Relaxed crystal structures

CsRb3O2 (P-4m2), relaxed in r2SCAN+rVV10:
{"group": "P-4m2", "cell": {"a": 4.811, "c": 6.804}, "sites": [["Cs", "1a", 0, 0, 0], ["Rb", "1b", 0.5, 0.5, 0], ["Rb", "1c", 0.5, 0.5, 0.5], ["Rb", "1d", 0, 0, 0.5], ["O", "2g", 0, 0.5, 0.2564]]}

CsRbO (P21/m), relaxed in r2SCAN+rVV10:
{"group": "P2_1/m", "cell": {"a": 5.377, "b": 4.49, "c": 7.343, "beta": 110.43}, "sites": [["Cs", "2e", 0.274, 0.25, 0.0805], ["Rb", "2e", 0.2545, 0.25, 0.5443], ["O", "2e", 0.8407, 0.25, 0.7178]]}
